Relaxed structures: amorphous La0.8P0.2O1.7 on GaN

The learned potential PET-MAD made the insulator by melting and quenching. DFT then relaxed each cell, the stacks only partly.

A periodic stack with two interfaces, and hydrogen caps where the channel is cut (Ga120H18La29N120O70P7), relaxed in r2SCAN:
364
Lattice="9.5674 5.5237 0 -9.5674 5.5237 0 0 0 46.8948" pbc="T T T"
Ga 6.359 5.409 -0.003
Ga -4.792 8.217 0.005
Ga -3 5.611 0.227
Ga -0.128 5.637 0.278
Ga -1.609 8.106 0.254
N -4.721 4.681 0.518
N 6.372 7.334 0.525
N -0.039 1.844 0.603
N 3.117 1.866 0.592
N -7.98 4.613 0.567
N 4.732 4.561 0.631
N 1.534 4.677 0.589
N 3.203 7.438 0.593
N -1.58 10.034 0.606
N -3.253 7.392 0.836
N 0.054 7.423 0.835
N -1.574 4.546 0.851
Ga -0.004 1.843 2.548
Ga 3.175 1.842 2.547
Ga -4.788 4.609 2.54
Ga 3.19 7.379 2.545
Ga 6.375 7.366 2.526
Ga 1.591 10.127 2.533
Ga 1.599 4.603 2.569
Ga 4.776 4.595 2.572
Ga -1.586 10.126 2.579
Ga -1.593 4.583 2.724
Ga -3.207 7.375 2.716
Ga 0.019 7.38 2.714
N 0 0 3.237
N -4.784 2.762 3.237
N -1.595 2.762 3.237
N 1.595 2.762 3.237
N 4.784 2.762 3.237
N -6.378 5.524 3.237
N -3.189 5.524 3.237
N 0 5.524 3.237
N 3.189 5.524 3.237
N 6.378 5.524 3.237
N -1.595 8.286 3.237
N 1.595 8.286 3.237
Ga 0 0 5.194
Ga -4.784 2.762 5.194
Ga -1.595 2.762 5.194
Ga 1.595 2.762 5.194
Ga 4.784 2.762 5.194
Ga -6.378 5.524 5.194
Ga -3.189 5.524 5.194
Ga 0 5.524 5.194
Ga 3.189 5.524 5.194
Ga 6.378 5.524 5.194
Ga -1.595 8.286 5.194
Ga 1.595 8.286 5.194
N -3.189 1.841 5.835
N 0 1.841 5.835
N 3.189 1.841 5.835
N -7.973 4.603 5.835
N -4.784 4.603 5.835
N -1.595 4.603 5.835
N 1.595 4.603 5.835
N 4.784 4.603 5.835
N 7.973 4.603 5.835
N -3.189 7.365 5.835
N 0 7.365 5.835
N 3.189 7.365 5.835
Ga -3.189 1.841 7.791
Ga 0 1.841 7.791
Ga 3.189 1.841 7.791
Ga -7.973 4.603 7.791
Ga -4.784 4.603 7.791
Ga -1.595 4.603 7.791
Ga 1.595 4.603 7.791
Ga 4.784 4.603 7.791
Ga 7.973 4.603 7.791
Ga -3.189 7.365 7.791
Ga 0 7.365 7.791
Ga 3.189 7.365 7.791
N 0 0 8.432
N -4.784 2.762 8.432
N -1.595 2.762 8.432
N 1.595 2.762 8.432
N 4.784 2.762 8.432
N -6.378 5.524 8.432
N -3.189 5.524 8.432
N 0 5.524 8.432
N 3.189 5.524 8.432
N 6.378 5.524 8.432
N -1.595 8.286 8.432
N 1.595 8.286 8.432
Ga 0 0 10.389
Ga -4.784 2.762 10.389
Ga -1.595 2.762 10.389
Ga 1.595 2.762 10.389
Ga 4.784 2.762 10.389
Ga -6.378 5.524 10.389
Ga -3.189 5.524 10.389
Ga 0 5.524 10.389
Ga 3.189 5.524 10.389
Ga 6.378 5.524 10.389
Ga -1.595 8.286 10.389
Ga 1.595 8.286 10.389
N -3.189 1.841 11.029
N 0 1.841 11.029
N 3.189 1.841 11.029
N -7.973 4.603 11.029
N -4.784 4.603 11.029
N -1.595 4.603 11.029
N 1.595 4.603 11.029
N 4.784 4.603 11.029
N 7.973 4.603 11.029
N -3.189 7.365 11.029
N 0 7.365 11.029
N 3.189 7.365 11.029
H -3.189 1.841 12.049
H 0 1.841 12.049
H 3.189 1.841 12.049
H -7.973 4.603 12.049
H -1.595 4.603 12.049
H 4.784 4.603 12.049
H -3.189 7.365 12.049
H 0 7.365 12.049
H 3.189 7.365 12.049
H -3.189 1.841 16.009
H 0 1.841 16.009
H 3.189 1.841 16.009
H -7.973 4.603 16.009
H -1.595 4.603 16.009
H 4.784 4.603 16.009
H -3.189 7.365 16.009
H 0 7.365 16.009
H 3.189 7.365 16.009
N -3.189 1.841 17.029
N 0 1.841 17.029
N 3.189 1.841 17.029
N -7.973 4.603 17.029
N -4.784 4.603 17.029
N -1.595 4.603 17.029
N 1.595 4.603 17.029
N 4.784 4.603 17.029
N 7.973 4.603 17.029
N -3.189 7.365 17.029
N 0 7.365 17.029
N 3.189 7.365 17.029
Ga 0 0 17.669
Ga -4.784 2.762 17.669
Ga -1.595 2.762 17.669
Ga 1.595 2.762 17.669
Ga 4.784 2.762 17.669
Ga -6.378 5.524 17.669
Ga -3.189 5.524 17.669
Ga 0 5.524 17.669
Ga 3.189 5.524 17.669
Ga 6.378 5.524 17.669
Ga -1.595 8.286 17.669
Ga 1.595 8.286 17.669
N 0 0 19.626
N -4.784 2.762 19.626
N -1.595 2.762 19.626
N 1.595 2.762 19.626
N 4.784 2.762 19.626
N -6.378 5.524 19.626
N -3.189 5.524 19.626
N 0 5.524 19.626
N 3.189 5.524 19.626
N 6.378 5.524 19.626
N -1.595 8.286 19.626
N 1.595 8.286 19.626
Ga -3.189 1.841 20.266
Ga 0 1.841 20.266
Ga 3.189 1.841 20.266
Ga -7.973 4.603 20.266
Ga -4.784 4.603 20.266
Ga -1.595 4.603 20.266
Ga 1.595 4.603 20.266
Ga 4.784 4.603 20.266
Ga 7.973 4.603 20.266
Ga -3.189 7.365 20.266
Ga 0 7.365 20.266
Ga 3.189 7.365 20.266
N -3.189 1.841 22.223
N 0 1.841 22.223
N 3.189 1.841 22.223
N -7.973 4.603 22.223
N -4.784 4.603 22.223
N -1.595 4.603 22.223
N 1.595 4.603 22.223
N 4.784 4.603 22.223
N 7.973 4.603 22.223
N -3.189 7.365 22.223
N 0 7.365 22.223
N 3.189 7.365 22.223
Ga 0 0 22.863
Ga -4.784 2.762 22.863
Ga -1.595 2.762 22.863
Ga 1.595 2.762 22.863
Ga 4.784 2.762 22.863
Ga -6.378 5.524 22.863
Ga -3.189 5.524 22.863
Ga 0 5.524 22.863
Ga 3.189 5.524 22.863
Ga 6.378 5.524 22.863
Ga -1.595 8.286 22.863
Ga 1.595 8.286 22.863
N 0 0 24.82
N -4.784 2.762 24.82
N -1.595 2.762 24.82
N 1.595 2.762 24.82
N 4.784 2.762 24.82
N -6.378 5.524 24.82
N -3.189 5.524 24.82
N 0 5.524 24.82
N 3.189 5.524 24.82
N 6.378 5.524 24.82
N -1.595 8.286 24.82
N 1.595 8.286 24.82
Ga -4.783 4.613 25.429
Ga -3.187 7.364 25.388
Ga -0.016 7.366 25.356
Ga -3.166 1.83 25.479
Ga 3.174 1.846 25.461
Ga 0.004 1.857 25.504
Ga -1.562 4.599 25.507
Ga 1.609 4.602 25.497
Ga 4.789 4.616 25.492
Ga 7.976 4.608 25.471
Ga 3.181 7.344 25.457
Ga 1.582 10.107 25.469
N -0.107 7.407 27.211
N -3.199 7.328 27.287
N -4.763 4.596 27.433
N 1.657 4.615 27.428
N 4.835 4.59 27.434
N -6.395 7.331 27.41
N 3.209 7.325 27.44
N 1.586 10.025 27.435
N -1.562 10.137 27.432
N -3.165 1.837 27.465
N 0.016 1.864 27.454
N -1.489 4.616 27.498
Ga 4.787 8.26 27.807
Ga -3.124 5.506 27.945
Ga -4.779 8.253 27.888
Ga -1.638 8.273 27.894
Ga 0.036 0.022 28.012
Ga -6.401 5.489 27.994
Ga 0.146 5.667 28.034
Ga 1.508 8.112 27.994
Ga -1.569 2.764 28.232
Ga 1.621 2.798 28.176
Ga 6.415 5.496 28.199
Ga 3.239 5.468 28.26
O 1.08 6.788 29.294
O -4.438 7.921 29.71
O -6.612 5.34 29.82
O -3.128 5.753 29.797
O -1.903 7.976 29.781
O 0.392 0.278 29.872
O 6.81 5.49 29.949
O -1.727 2.755 30.033
O 1.762 2.994 29.958
O 3.668 5.349 30.017
P -3.174 7.204 30.284
P -7.897 5.395 30.683
O 1.351 9.498 31.202
La 2.107 6.603 31.382
O 4.164 8.121 31.367
La 0.068 2.853 31.501
La 6.137 7.09 31.601
La -1.35 9.912 31.622
La 4.036 3.524 31.684
O 0.083 5.172 31.818
O -7.62 6.323 31.848
O -3.28 7.288 31.778
O 5.967 4.775 32.547
O -0.982 0.876 32.616
O 2.88 4.946 32.819
La -6.289 4.076 32.922
O -2.209 3.501 33.087
La -1.433 5.987 33.181
O -1.299 8.368 33.416
O 2.132 7.755 33.466
O -5.273 7.672 33.939
O -4.344 3.073 34.331
P -2.852 3.46 34.506
La 6.414 3.763 34.676
O -7.693 4.882 34.711
O 1.944 2.773 34.761
La 2.348 5.719 34.941
O 0.042 6.15 34.927
La 0.1 1.025 34.997
O -2.815 4.91 35.07
La 0.5 8.507 35.124
P 3.405 2.496 35.159
O -2.09 2.48 35.407
O -1.228 10.227 35.528
O 4.022 3.842 35.722
O -6.068 6.969 36.288
O 2.668 7.905 36.328
La -5.61 4.328 36.354
O -2.94 8.191 36.747
La -1.816 6.144 37.228
O 2.099 5.392 37.284
O -0.047 0.879 37.36
O -0.14 4.151 37.353
O -0.09 7.856 37.472
O -3.793 3.921 37.744
La -1.943 2.468 38.03
La -1.373 9.834 37.964
P 1.137 4.527 38.103
La 4.649 3.205 38.251
O -6.631 4.348 38.367
O 1.943 3.28 38.537
O 6.694 6.046 38.485
La 1.924 7.644 38.518
La -7.814 6.367 38.867
O 0.78 5.399 39.33
O -2.572 5.896 39.299
O -5.511 6.84 39.273
O -2.9 9.004 39.573
La -4.621 4.771 39.85
O 0.515 9.489 39.934
O -0.083 2.169 40.107
O 4.03 4.715 40.051
O -2.473 2.747 40.61
La 6.052 5.487 40.745
O 2.594 8.527 41.014
La 2.045 4.071 41.054
P -1.098 2.425 41.24
O -7.479 5.481 41.19
La -2.517 7.285 41.151
P 1.468 9.59 41.159
O -1.271 1.163 42.128
O -0.514 3.546 42.133
O -4.049 5.632 42.057
O -2.926 9.305 42.496
O 0.76 9.372 42.505
O 2.963 2.666 42.578
O 1.726 5.631 42.682
O 4.952 6.391 42.72
O -1.261 6.849 43.045
La 2.881 7.468 43.512
La 1.514 1.122 43.572
La 4.468 4.076 43.767
La -0.095 5.091 43.979
La 6.721 7.128 44.043
La -1.12 9.002 44.001
La -4.19 5.543 44.193
O -4.739 2.995 44.879
O -6.422 5.576 44.919
O 1.314 2.981 44.985
O 9.377 5.57 44.964
O -1.786 3.451 45.108
O 6.445 5.114 45.084
O 3.298 5.659 45.058
O -4.415 7.784 45.141
O 1.081 7.916 45.079
O -1.598 6.424 45.845
Ga -4.78 2.811 46.738
Ga 1.523 2.82 46.78
Ga 9.539 5.535 46.789
Ga -6.418 5.56 46.778
Ga 1.549 8.278 46.816
Ga -1.59 2.837 46.858
Ga 3.177 5.579 46.852

A periodic stack with two interfaces, and hydrogen caps where the channel is cut (Ga120H18La29N120O70P7), relaxed in r2SCAN:
364
Lattice="9.5674 5.5237 0 -9.5674 5.5237 0 0 0 47.0158" pbc="T T T"
Ga 6.429 5.631 0.043
Ga 0.003 11.002 0.001
Ga -4.671 2.884 0.113
Ga -3.188 5.349 0.061
Ga -1.775 2.811 0.157
Ga -1.595 8.249 0.308
N 3.259 7.403 0.519
N -0.099 1.85 0.585
N 3.169 1.923 0.607
N -7.952 4.6 0.612
N 4.839 4.639 0.62
N 1.597 4.682 0.554
N -3.18 7.268 0.602
N 0.052 7.393 0.612
N -1.548 4.614 0.748
N -1.605 10.101 0.672
N -4.852 4.683 0.763
N 6.329 7.377 0.836
Ga 1.602 4.616 2.538
Ga 3.197 7.367 2.519
Ga -0.01 1.844 2.569
Ga 3.186 1.849 2.557
Ga 4.784 4.614 2.559
Ga 7.971 4.617 2.629
Ga -3.209 7.344 2.603
Ga 0.031 7.363 2.596
Ga 1.607 10.118 2.553
Ga -4.801 4.613 2.652
Ga -1.585 4.607 2.656
Ga 6.369 7.364 2.706
N 0 0 3.237
N -4.784 2.762 3.237
N -1.595 2.762 3.237
N 1.595 2.762 3.237
N 4.784 2.762 3.237
N -6.378 5.524 3.237
N -3.189 5.524 3.237
N 0 5.524 3.237
N 3.189 5.524 3.237
N 6.378 5.524 3.237
N -1.595 8.286 3.237
N 1.595 8.286 3.237
Ga 0 0 5.194
Ga -4.784 2.762 5.194
Ga -1.595 2.762 5.194
Ga 1.595 2.762 5.194
Ga 4.784 2.762 5.194
Ga -6.378 5.524 5.194
Ga -3.189 5.524 5.194
Ga 0 5.524 5.194
Ga 3.189 5.524 5.194
Ga 6.378 5.524 5.194
Ga -1.595 8.286 5.194
Ga 1.595 8.286 5.194
N -3.189 1.841 5.835
N 0 1.841 5.835
N 3.189 1.841 5.835
N -7.973 4.603 5.835
N -4.784 4.603 5.835
N -1.595 4.603 5.835
N 1.595 4.603 5.835
N 4.784 4.603 5.835
N 7.973 4.603 5.835
N -3.189 7.365 5.835
N 0 7.365 5.835
N 3.189 7.365 5.835
Ga -3.189 1.841 7.792
Ga 0 1.841 7.792
Ga 3.189 1.841 7.792
Ga -7.973 4.603 7.792
Ga -4.784 4.603 7.792
Ga -1.595 4.603 7.792
Ga 1.595 4.603 7.792
Ga 4.784 4.603 7.792
Ga 7.973 4.603 7.792
Ga -3.189 7.365 7.792
Ga 0 7.365 7.792
Ga 3.189 7.365 7.792
N 0 0 8.432
N -4.784 2.762 8.432
N -1.595 2.762 8.432
N 1.595 2.762 8.432
N 4.784 2.762 8.432
N -6.378 5.524 8.432
N -3.189 5.524 8.432
N 0 5.524 8.432
N 3.189 5.524 8.432
N 6.378 5.524 8.432
N -1.595 8.286 8.432
N 1.595 8.286 8.432
Ga 0 0 10.389
Ga -4.784 2.762 10.389
Ga -1.595 2.762 10.389
Ga 1.595 2.762 10.389
Ga 4.784 2.762 10.389
Ga -6.378 5.524 10.389
Ga -3.189 5.524 10.389
Ga 0 5.524 10.389
Ga 3.189 5.524 10.389
Ga 6.378 5.524 10.389
Ga -1.595 8.286 10.389
Ga 1.595 8.286 10.389
N -3.189 1.841 11.029
N 0 1.841 11.029
N 3.189 1.841 11.029
N -7.973 4.603 11.029
N -4.784 4.603 11.029
N -1.595 4.603 11.029
N 1.595 4.603 11.029
N 4.784 4.603 11.029
N 7.973 4.603 11.029
N -3.189 7.365 11.029
N 0 7.365 11.029
N 3.189 7.365 11.029
H -3.189 1.841 12.049
H 0 1.841 12.049
H 3.189 1.841 12.049
H -7.973 4.603 12.049
H -1.595 4.603 12.049
H 4.784 4.603 12.049
H -3.189 7.365 12.049
H 0 7.365 12.049
H 3.189 7.365 12.049
H -3.189 1.841 16.009
H 0 1.841 16.009
H 3.189 1.841 16.009
H -7.973 4.603 16.009
H -1.595 4.603 16.009
H 4.784 4.603 16.009
H -3.189 7.365 16.009
H 0 7.365 16.009
H 3.189 7.365 16.009
N -3.189 1.841 17.029
N 0 1.841 17.029
N 3.189 1.841 17.029
N -7.973 4.603 17.029
N -4.784 4.603 17.029
N -1.595 4.603 17.029
N 1.595 4.603 17.029
N 4.784 4.603 17.029
N 7.973 4.603 17.029
N -3.189 7.365 17.029
N 0 7.365 17.029
N 3.189 7.365 17.029
Ga 0 0 17.669
Ga -4.784 2.762 17.669
Ga -1.595 2.762 17.669
Ga 1.595 2.762 17.669
Ga 4.784 2.762 17.669
Ga -6.378 5.524 17.669
Ga -3.189 5.524 17.669
Ga 0 5.524 17.669
Ga 3.189 5.524 17.669
Ga 6.378 5.524 17.669
Ga -1.595 8.286 17.669
Ga 1.595 8.286 17.669
N 0 0 19.626
N -4.784 2.762 19.626
N -1.595 2.762 19.626
N 1.595 2.762 19.626
N 4.784 2.762 19.626
N -6.378 5.524 19.626
N -3.189 5.524 19.626
N 0 5.524 19.626
N 3.189 5.524 19.626
N 6.378 5.524 19.626
N -1.595 8.286 19.626
N 1.595 8.286 19.626
Ga -3.189 1.841 20.266
Ga 0 1.841 20.266
Ga 3.189 1.841 20.266
Ga -7.973 4.603 20.266
Ga -4.784 4.603 20.266
Ga -1.595 4.603 20.266
Ga 1.595 4.603 20.266
Ga 4.784 4.603 20.266
Ga 7.973 4.603 20.266
Ga -3.189 7.365 20.266
Ga 0 7.365 20.266
Ga 3.189 7.365 20.266
N -3.189 1.841 22.223
N 0 1.841 22.223
N 3.189 1.841 22.223
N -7.973 4.603 22.223
N -4.784 4.603 22.223
N -1.595 4.603 22.223
N 1.595 4.603 22.223
N 4.784 4.603 22.223
N 7.973 4.603 22.223
N -3.189 7.365 22.223
N 0 7.365 22.223
N 3.189 7.365 22.223
Ga 0 0 22.863
Ga -4.784 2.762 22.863
Ga -1.595 2.762 22.863
Ga 1.595 2.762 22.863
Ga 4.784 2.762 22.863
Ga -6.378 5.524 22.863
Ga -3.189 5.524 22.863
Ga 0 5.524 22.863
Ga 3.189 5.524 22.863
Ga 6.378 5.524 22.863
Ga -1.595 8.286 22.863
Ga 1.595 8.286 22.863
N 0 0 24.82
N -4.784 2.762 24.82
N -1.595 2.762 24.82
N 1.595 2.762 24.82
N 4.784 2.762 24.82
N -6.378 5.524 24.82
N -3.189 5.524 24.82
N 0 5.524 24.82
N 3.189 5.524 24.82
N 6.378 5.524 24.82
N -1.595 8.286 24.82
N 1.595 8.286 24.82
Ga 0.01 1.86 25.33
Ga -7.935 4.58 25.44
Ga -1.597 4.64 25.44
Ga 6.351 7.354 25.424
Ga -1.633 10.097 25.416
Ga -4.778 4.605 25.487
Ga 1.606 4.599 25.498
Ga 4.788 4.601 25.524
Ga -6.367 7.364 25.482
Ga -3.195 7.371 25.508
Ga -0.004 7.36 25.526
Ga 3.182 7.357 25.504
N -0.048 1.834 27.268
N 1.64 4.519 27.439
N -4.783 4.601 27.415
N -1.599 4.623 27.398
N -6.377 7.347 27.405
N -3.201 7.375 27.436
N 3.163 7.351 27.447
N 6.354 7.376 27.368
N -1.612 10.076 27.357
N 1.594 10.119 27.417
N 4.859 4.627 27.484
N -0.014 7.309 27.484
Ga 9.528 5.506 27.55
Ga -1.621 2.78 27.665
Ga 1.554 2.643 28.044
Ga 4.769 2.754 28.14
Ga 0.054 5.433 28.129
Ga -6.342 5.529 28.107
Ga -3.213 5.544 28.121
Ga 3.228 5.497 28.129
Ga 6.471 5.583 28.135
Ga 4.756 8.299 28.084
Ga 1.565 8.246 28.156
Ga -1.61 8.26 28.177
O 1.132 2.061 29.743
O 0.071 5.004 29.888
O -6.465 5.462 29.913
O -3.147 5.582 29.919
O 7.074 5.877 29.85
O 4.88 8.185 29.872
O 4.586 2.773 29.957
O 3.241 5.45 29.953
O -1.667 8.444 29.982
O 1.526 8.456 29.968
La -8.682 5.199 30.568
La 2.076 3.702 31.074
La 6.058 4.097 31.193
La -1.308 6.263 31.235
La -2.83 2.469 31.331
La 3.242 7.408 31.299
La -4.926 6.155 31.57
O 5.261 6.267 32.304
O -2.468 4.607 32.417
O 1.657 5.959 32.437
O -3.07 7.591 32.355
O -8.11 5.495 32.533
O 3.488 2.647 32.574
O -5.301 3.784 32.57
O 0.524 3.872 33.136
O -1.814 1.816 33.242
P 0.978 5.255 33.636
O -1.564 9.87 33.819
O -0.247 6.118 34.023
P -5.455 4.129 34.084
O -5.414 5.676 34.194
La -1.756 3.73 34.471
La 6.268 6.004 34.491
La -2.25 7.878 34.452
O 2.726 9.103 34.549
La 0.578 10.699 34.549
La 3.174 2.494 34.781
O 2.007 5.04 34.763
O -4.334 3.443 34.881
O 5.465 3.514 35.19
O 1.141 1.584 35.605
La 2.568 7.092 36.022
O -2.194 1.899 36.151
O 0.298 8.716 36.174
O 4.685 6.088 36.347
O -0.785 4.391 36.519
O -1.933 7.931 37.003
O 8.171 4.832 37.173
O -5.533 7.345 37.199
P -0.771 8.956 37.255
La -0.305 2.299 37.412
La 5.471 4.027 37.484
O 3.366 8.296 37.675
La 5.631 7.723 37.904
O 1.159 6.366 38.028
La -1.524 5.695 38.177
O 2.989 4.621 38.393
P -5.495 6.535 38.499
O -6.653 5.534 38.703
O -4.114 5.886 38.71
O -0.213 8.753 38.674
O -2.103 3.419 38.8
P 1.727 5.28 38.975
O 5.992 5.755 39.127
O 0.642 4.22 39.228
La 2.131 8.471 39.483
O -5.689 7.565 39.694
O -3.142 8.744 39.772
O -0.259 1.423 39.887
La 8.051 4.873 40.185
O 2.142 6.027 40.282
O 4.473 7.942 40.313
O -1.658 5.639 40.479
La 4.262 4.4 40.601
La -7.697 6.507 40.784
La -1.232 3.501 40.855
O 1.046 9.866 41.031
La -3.531 6.896 41.112
P 4.777 7.704 41.78
O -3.461 2.851 42.199
O 4.815 6.195 42.172
O 2.541 4.014 42.314
O -5.5 6.032 42.318
O 5.194 3.223 42.365
O 8.037 4.931 42.644
O 3.603 8.27 42.642
O 1.093 1.034 42.936
O -0.195 6.734 43.136
O -0.743 4.257 43.322
La 2.21 6.041 43.295
La 0.647 9.604 43.381
O -2.602 5.954 43.473
La 3.248 2.31 43.814
La -4.643 4.553 43.815
P -1.116 5.687 43.782
La 6.027 4.705 43.882
La -0.594 1.753 44.184
O 3.46 5.374 45.037
O 1.649 8.113 44.999
O 1.269 2.778 45.187
O -6.069 5.621 45.2
O -4.406 8.429 45.202
O 0.003 10.809 45.225
O -0.918 5.775 45.337
O 6.913 6.287 45.401
O -3.318 3.754 45.847
Ga 3.265 5.538 46.849
Ga 1.656 8.311 46.797
Ga 1.533 2.811 46.971
Ga 4.824 2.793 46.969
Ga -6.391 5.588 46.988
Ga -0.044 5.557 47.005
